Relaxed structures: R-3m RbTmO2(10-14) on Pmc21 InGaN2(010) [wurtzite (10-10)]

3 cells of RbTmO2(10-14) on 4 of InGaN2(010), with [1-210] along [100]; the film is strained by −1.8% and −3.9% in the plane and +2.6% along its normal. The learned potential PET-MAD placed the film on the substrate, for up to three pairs of terminations. DFT then relaxed up to 6 Å on each side of the interface, with the rest of the substrate held and the rest of the film rigid, and the same atoms of each slab alone.

The interface (32 Ga, 32 In, 64 N, 48 O, 24 Rb and 24 Tm atoms), relaxed in r2SCAN+rVV10:
224
Lattice="3.3411 0 0 0 21.7986 0 0 0 57.6" pbc="T T F"
N 0.001 3.218 7.262
N 0.001 8.668 7.262
N 0.001 14.117 7.262
N 0.001 19.567 7.262
In 3.34 5.247 7.487
In 3.34 10.697 7.487
In 3.34 16.146 7.487
In 3.34 21.596 7.487
Ga 1.672 2.714 8.1
Ga 1.672 8.164 8.1
Ga 1.672 13.613 8.1
Ga 1.672 19.063 8.1
N 1.669 0.776 8.302
N 1.669 6.226 8.302
N 1.669 11.676 8.302
N 1.669 17.125 8.302
N 1.67 3.503 9.953
N 1.67 8.953 9.953
N 1.67 14.402 9.953
N 1.67 19.852 9.953
Ga 1.671 5.433 10.125
Ga 1.671 10.883 10.125
Ga 1.671 16.332 10.125
Ga 1.671 21.782 10.125
N 0 0.567 10.977
In 0 2.741 11.023
N 0 6.016 10.977
In 0 8.19 11.023
N 0 11.466 10.977
In 0 13.64 11.023
N 0 16.915 10.977
In 0 19.09 11.023
In 0 -0.001 13.059
N 0 3.278 13.125
In 0 5.449 13.059
N 0 8.728 13.125
In 0 10.898 13.059
N 0 14.177 13.125
In 0 16.348 13.059
N 0 19.627 13.125
Ga 1.671 2.717 14.034
Ga 1.671 8.167 14.034
Ga 1.671 13.617 14.034
Ga 1.671 19.066 14.034
N 1.671 0.774 14.133
N 1.671 6.223 14.133
N 1.671 11.673 14.133
N 1.671 17.123 14.133
N 1.671 3.499 15.81
N 1.671 8.948 15.81
N 1.671 14.398 15.81
N 1.671 19.848 15.81
Ga 1.671 5.442 15.909
Ga 1.671 10.892 15.909
Ga 1.671 16.341 15.909
Ga 1.671 21.791 15.909
N 0 0.553 16.818
N 0 6.003 16.818
N 0 11.453 16.818
N 0 16.902 16.818
In 0 2.724 16.884
In 0 8.173 16.884
In 0 13.623 16.884
In 0 19.073 16.884
In 0 -0.001 18.907
In 0 5.449 18.907
In 0 10.898 18.907
In 0 16.348 18.907
N 0 3.278 18.973
N 0 8.728 18.973
N 0 14.177 18.973
N 0 19.627 18.973
Ga 1.671 2.717 19.882
Ga 1.671 8.167 19.882
Ga 1.671 13.617 19.882
Ga 1.671 19.066 19.882
N 1.671 0.774 19.981
N 1.671 6.223 19.981
N 1.671 11.673 19.981
N 1.671 17.123 19.981
N 1.671 3.499 21.659
N 1.671 8.948 21.659
N 1.671 14.398 21.659
N 1.671 19.848 21.659
Ga 1.671 5.442 21.758
Ga 1.671 10.892 21.758
Ga 1.671 16.341 21.758
Ga 1.671 21.791 21.758
N 0 0.553 22.666
In 0 2.724 22.732
N 0 6.003 22.666
In 0 8.173 22.732
N 0 11.453 22.666
In 0 13.623 22.732
N 0 16.902 22.666
In 0 19.073 22.732
In 0.044 5.426 24.745
In 0.023 0.002 24.773
N 0.064 3.26 24.809
N 0.029 8.74 24.822
In 3.278 10.88 24.755
N 3.264 14.225 24.796
In 3.26 16.424 24.787
N 0.005 19.61 24.861
Ga 1.593 13.623 25.602
Ga 1.738 2.705 25.712
Ga 1.705 8.142 25.714
N 1.695 0.76 25.837
N 1.715 6.227 25.756
N 1.6 11.69 25.836
Ga 1.677 19.091 25.803
N 1.583 17.125 25.911
N 1.8 3.567 27.446
N 1.567 14.345 27.448
N 1.736 8.898 27.504
Ga 1.749 5.516 27.571
Ga 1.557 10.786 27.621
N 1.749 19.854 27.637
Ga 1.7 0.092 27.688
Ga 1.494 16.285 27.704
In 3.249 13.29 28.103
In 0.144 2.812 28.49
N 0.077 6.018 28.472
N 0.024 0.658 28.571
In 0.089 8.124 28.599
N 3.197 11.281 28.559
N 3.127 16.734 28.642
In 0.102 18.852 28.554
O 0.434 3.492 30.582
O 0.544 8.646 30.674
O 0.572 18.634 30.711
Rb 2.108 20.899 30.719
Rb 1.868 5.963 30.762
Tm 2.315 10.21 31.108
Rb 2.23 13.656 31.146
Tm 2.307 17.099 31.095
Tm 2.134 2.27 31.35
O 0.635 11.488 31.446
O 0.614 15.769 31.6
O 0.47 0.941 31.8
O 2.24 9.739 33.339
O 2.26 17.256 33.386
O 2.166 2.67 33.455
Rb 0.548 19.481 33.537
Rb 0.499 4.842 33.719
Tm 0.58 15.826 33.816
Tm 0.508 1.161 33.926
Tm 0.56 8.467 33.878
Rb 0.556 12.131 33.922
O 2.221 7.013 34.194
O 2.241 14.356 34.188
O 2.186 21.585 34.267
O 0.547 1.342 36.113
O 0.547 8.608 36.113
O 0.547 15.874 36.113
Rb 2.217 3.456 36.44
Tm 2.217 7.091 36.439
Rb 2.217 10.722 36.44
Tm 2.217 14.357 36.439
Rb 2.217 17.988 36.44
Tm 2.217 21.623 36.439
O 0.546 5.572 36.768
O 0.546 12.838 36.768
O 0.546 20.104 36.768
O 2.217 7.136 38.695
O 2.217 14.403 38.695
O 2.217 21.669 38.695
Rb 0.546 1.984 39.023
Tm 0.546 5.619 39.022
Rb 0.546 9.25 39.023
Tm 0.546 12.885 39.022
Rb 0.546 16.516 39.023
Tm 0.546 20.151 39.022
O 2.217 4.1 39.351
O 2.217 11.366 39.351
O 2.217 18.632 39.351
O 0.547 5.665 41.278
O 0.547 12.931 41.278
O 0.547 20.197 41.278
Rb 2.217 0.512 41.606
Tm 2.217 4.147 41.605
Rb 2.217 7.778 41.606
Tm 2.217 11.413 41.605
Rb 2.217 15.044 41.606
Tm 2.217 18.679 41.605
O 0.546 2.628 41.934
O 0.546 9.894 41.934
O 0.546 17.161 41.934
O 2.217 4.193 43.861
O 2.217 11.459 43.861
O 2.217 18.725 43.861
Tm 0.546 2.675 44.188
Rb 0.546 6.306 44.189
Tm 0.546 9.941 44.188
Rb 0.546 13.573 44.189
Tm 0.546 17.207 44.188
Rb 0.546 20.839 44.189
O 2.217 1.156 44.517
O 2.217 8.422 44.517
O 2.217 15.689 44.517
O 0.547 2.711 46.468
O 0.547 9.977 46.468
O 0.547 17.243 46.468
Tm 2.217 1.284 46.852
Tm 2.217 8.55 46.852
Tm 2.217 15.817 46.852
Rb 2.219 4.812 46.951
Rb 2.219 12.078 46.951
Rb 2.219 19.344 46.951
O 0.547 7.04 47.172
O 0.547 14.306 47.172
O 0.547 21.573 47.172
O 2.219 1.279 49.187
O 2.219 8.545 49.187
O 2.219 15.811 49.187
Tm 0.546 6.985 49.352
Tm 0.546 14.252 49.352
Tm 0.546 21.518 49.352
O 2.217 5.589 49.7
O 2.217 12.856 49.7
O 2.217 20.122 49.7
Rb 0.553 3.387 50.141
Rb 0.553 10.653 50.141
Rb 0.553 17.919 50.141

The strained slab of R-3m RbTmO2(10-14) alone (48 O, 24 Rb and 24 Tm atoms), relaxed in r2SCAN+rVV10:
96
Lattice="3.3411 0 0 0 21.7986 0 0 0 33.6" pbc="T T F"
Rb 2.187 6.361 7.234
Rb 2.187 13.627 7.235
Rb 2.187 20.893 7.234
O 0.516 4.109 7.59
O 0.516 11.375 7.59
O 0.516 18.642 7.591
Tm 2.186 2.751 7.93
Tm 2.187 10.017 7.93
Tm 2.187 17.283 7.93
O 0.516 1.24 8.061
O 0.516 8.506 8.061
O 0.516 15.772 8.061
O 2.186 2.679 10.047
O 2.186 9.945 10.047
O 2.186 17.211 10.047
Tm 0.516 1.197 10.344
Rb 0.516 4.925 10.293
Tm 0.516 8.463 10.345
Rb 0.516 12.191 10.293
Tm 0.516 15.729 10.345
Rb 0.516 19.457 10.294
O 2.186 7.061 10.687
O 2.186 14.327 10.687
O 2.186 21.593 10.687
O 0.516 1.326 12.602
O 0.516 8.592 12.602
O 0.516 15.858 12.602
Rb 2.186 3.44 12.93
Tm 2.186 7.075 12.928
Rb 2.186 10.706 12.93
Tm 2.186 14.341 12.928
Rb 2.186 17.972 12.93
Tm 2.186 21.607 12.928
O 0.515 5.556 13.258
O 0.515 12.822 13.258
O 0.515 20.088 13.258
O 2.186 7.12 15.185
O 2.186 14.387 15.185
O 2.186 21.653 15.185
Rb 0.515 1.968 15.513
Tm 0.515 5.603 15.511
Rb 0.515 9.234 15.513
Tm 0.515 12.869 15.511
Rb 0.515 16.5 15.513
Tm 0.515 20.135 15.511
O 2.186 4.084 15.841
O 2.186 11.35 15.841
O 2.186 18.616 15.841
O 0.516 5.648 17.768
O 0.516 12.915 17.768
O 0.516 20.181 17.768
Rb 2.186 0.496 18.096
Tm 2.186 4.131 18.094
Rb 2.186 7.762 18.096
Tm 2.186 11.397 18.094
Rb 2.186 15.028 18.096
Tm 2.186 18.663 18.094
O 0.515 2.612 18.424
O 0.515 9.878 18.424
O 0.515 17.145 18.424
O 2.186 4.177 20.351
O 2.186 11.443 20.351
O 2.186 18.709 20.351
Tm 0.515 2.659 20.677
Rb 0.515 6.29 20.679
Tm 0.515 9.925 20.677
Rb 0.515 13.557 20.679
Tm 0.515 17.192 20.677
Rb 0.515 20.823 20.679
O 2.186 1.14 21.007
O 2.186 8.406 21.007
O 2.186 15.673 21.007
O 0.516 2.695 22.958
O 0.516 9.961 22.958
O 0.516 17.227 22.958
Tm 2.186 1.268 23.342
Tm 2.186 8.534 23.342
Tm 2.186 15.801 23.342
Rb 2.188 4.796 23.441
Rb 2.188 12.062 23.441
Rb 2.188 19.328 23.441
O 0.516 7.024 23.662
O 0.516 14.29 23.662
O 0.516 21.557 23.662
O 2.188 1.263 25.676
O 2.188 8.529 25.676
O 2.188 15.795 25.676
Tm 0.515 6.969 25.842
Tm 0.515 14.236 25.842
Tm 0.515 21.502 25.842
O 2.187 5.573 26.189
O 2.187 12.84 26.189
O 2.187 20.106 26.189
Rb 0.522 3.371 26.631
Rb 0.522 10.637 26.631
Rb 0.522 17.903 26.631

The interface (32 Ga, 32 In, 64 N, 48 O, 24 Rb and 24 Tm atoms), relaxed in r2SCAN+rVV10:
224
Lattice="3.3411 0 0 0 21.7986 0 0 0 57.6" pbc="T T F"
N 1.67 3.511 7.114
N 1.67 8.96 7.114
N 1.67 14.41 7.114
N 1.67 19.86 7.114
Ga 1.668 5.277 7.48
Ga 1.668 10.726 7.48
Ga 1.668 16.176 7.48
Ga 1.668 21.626 7.48
N 3.338 0.595 8.063
In 0.001 2.744 8.061
N 3.338 6.044 8.063
In 0.001 8.194 8.061
N 3.338 11.494 8.063
In 0.001 13.643 8.061
N 3.338 16.944 8.063
In 0.001 19.093 8.061
N 3.34 3.261 10.225
In 3.338 5.421 10.215
N 3.34 8.711 10.225
In 3.338 10.87 10.215
N 3.34 14.161 10.225
In 3.338 16.32 10.215
N 3.34 19.61 10.225
In 3.338 21.77 10.215
Ga 1.67 2.728 11.127
Ga 1.67 8.178 11.127
Ga 1.67 13.627 11.127
Ga 1.67 19.077 11.127
N 1.668 0.78 11.237
N 1.668 6.23 11.237
N 1.668 11.679 11.237
N 1.668 17.129 11.237
N 1.671 3.499 12.916
N 1.671 8.948 12.916
N 1.671 14.398 12.916
N 1.671 19.848 12.916
Ga 1.671 5.442 13.015
Ga 1.671 10.892 13.015
Ga 1.671 16.341 13.015
Ga 1.671 21.791 13.015
N 0 0.553 13.924
N 0 6.003 13.924
N 0 11.453 13.924
N 0 16.902 13.924
In 0 2.724 13.99
In 0 8.173 13.99
In 0 13.623 13.99
In 0 19.073 13.99
In 0 -0.001 16.013
In 0 5.449 16.013
In 0 10.898 16.013
In 0 16.348 16.013
N 0 3.278 16.079
N 0 8.728 16.079
N 0 14.177 16.079
N 0 19.627 16.079
Ga 1.671 2.717 16.988
Ga 1.671 8.167 16.988
Ga 1.671 13.617 16.988
Ga 1.671 19.066 16.988
N 1.671 0.774 17.087
N 1.671 6.223 17.087
N 1.671 11.673 17.087
N 1.671 17.123 17.087
N 1.671 3.499 18.765
N 1.671 8.948 18.765
N 1.671 14.398 18.765
N 1.671 19.848 18.765
Ga 1.671 5.442 18.863
Ga 1.671 10.892 18.863
Ga 1.671 16.341 18.863
Ga 1.671 21.791 18.863
N 0 0.553 19.772
In 0 2.724 19.838
N 0 6.003 19.772
In 0 8.173 19.838
N 0 11.453 19.772
In 0 13.623 19.838
N 0 16.902 19.772
In 0 19.073 19.838
In 0 -0.001 21.862
N 0 3.278 21.928
In 0 5.449 21.862
N 0 8.728 21.928
In 0 10.898 21.862
N 0 14.177 21.928
In 0 16.348 21.862
N 0 19.627 21.928
Ga 1.671 2.717 22.837
Ga 1.671 8.167 22.837
Ga 1.671 13.617 22.837
Ga 1.671 19.066 22.837
N 1.671 0.774 22.935
N 1.671 6.223 22.935
N 1.671 11.673 22.935
N 1.671 17.123 22.935
N 1.677 3.546 24.577
N 1.664 14.376 24.623
N 1.669 19.844 24.622
Ga 1.68 5.51 24.72
N 1.669 8.922 24.655
Ga 1.669 10.874 24.722
Ga 1.667 16.312 24.715
Ga 1.674 21.784 24.701
In 0.006 2.698 25.523
N 0.004 0.543 25.576
N 0.012 6.04 25.603
N 3.34 11.403 25.629
N 3.337 16.884 25.619
In 3.339 19.02 25.63
In 3.333 13.57 25.703
In 3.338 8.217 25.808
N 0.015 3.315 27.64
In 0.015 0.032 27.711
In 0.044 5.479 27.689
In 3.329 16.289 27.748
In 3.339 10.902 27.779
N 3.315 14.172 27.782
N 3.331 19.691 27.799
N 3.33 8.661 28.012
Ga 1.684 2.564 28.126
Ga 1.659 18.926 28.375
N 1.687 0.833 28.665
Ga 1.642 13.573 28.663
N 1.657 17.15 28.721
N 1.72 5.988 28.837
N 1.669 11.676 28.81
Ga 1.655 7.897 28.858
O 1.607 14.325 30.435
O 1.589 7.83 30.802
Rb 3.272 10.019 30.904
Rb 3.271 2.605 31.073
Rb 3.296 17.136 31.101
Tm 3.233 6.197 31.236
Tm 3.271 13.217 31.418
O 1.586 0.472 31.628
Tm 3.257 20.94 31.645
O 1.57 4.871 31.713
O 1.593 19.371 31.732
O 1.599 11.918 31.925
O 3.245 6.414 33.438
O 3.266 13.652 33.516
Rb 1.584 8.636 33.709
O 3.26 20.799 33.774
Tm 1.579 4.95 33.943
Rb 1.594 15.829 33.976
Tm 1.589 19.38 34.013
Rb 1.586 1.323 34.09
Tm 1.593 12.151 34.058
O 3.251 3.55 34.341
O 3.263 10.771 34.402
O 3.261 17.924 34.375
O 1.588 5.036 36.272
O 1.588 12.302 36.272
O 1.588 19.569 36.272
Tm 3.258 3.519 36.599
Rb 3.258 7.15 36.6
Tm 3.258 10.785 36.599
Rb 3.258 14.416 36.6
Tm 3.258 18.051 36.599
Rb 3.258 21.682 36.6
O 1.587 2 36.928
O 1.587 9.266 36.928
O 1.587 16.532 36.928
O 3.259 3.564 38.855
O 3.259 10.83 38.855
O 3.259 18.097 38.855
Tm 1.587 2.047 39.182
Rb 1.588 5.678 39.183
Tm 1.587 9.313 39.182
Rb 1.588 12.944 39.183
Tm 1.587 16.579 39.182
Rb 1.588 20.21 39.183
O 3.258 0.528 39.511
O 3.258 7.794 39.511
O 3.258 15.06 39.511
O 1.588 2.092 41.438
O 1.588 9.359 41.438
O 1.588 16.625 41.438
Tm 3.258 0.575 41.765
Rb 3.258 4.206 41.766
Tm 3.258 7.841 41.765
Rb 3.258 11.473 41.766
Tm 3.258 15.107 41.765
Rb 3.258 18.739 41.766
O 1.587 6.322 42.094
O 1.587 13.588 42.094
O 1.587 20.855 42.094
O 3.259 0.621 44.021
O 3.259 7.887 44.021
O 3.259 15.153 44.021
Rb 1.588 2.734 44.349
Tm 1.587 6.369 44.347
Rb 1.588 10.001 44.349
Tm 1.587 13.636 44.347
Rb 1.588 17.267 44.349
Tm 1.587 20.902 44.347
O 3.258 4.85 44.677
O 3.258 12.117 44.677
O 3.258 19.383 44.677
O 1.588 6.405 46.628
O 1.588 13.671 46.628
O 1.588 20.938 46.628
Tm 3.258 4.978 47.012
Tm 3.258 12.245 47.012
Tm 3.258 19.511 47.012
Rb 3.26 1.24 47.111
Rb 3.26 8.506 47.111
Rb 3.26 15.772 47.111
O 1.588 3.468 47.332
O 1.588 10.735 47.332
O 1.588 18.001 47.332
O 3.26 4.973 49.347
O 3.26 12.239 49.347
O 3.26 19.505 49.347
Tm 1.588 3.413 49.512
Tm 1.588 10.68 49.512
Tm 1.588 17.946 49.512
O 3.259 2.017 49.859
O 3.259 9.284 49.859
O 3.259 16.55 49.859
Rb 1.594 7.081 50.301
Rb 1.594 14.347 50.301
Rb 1.594 21.613 50.301
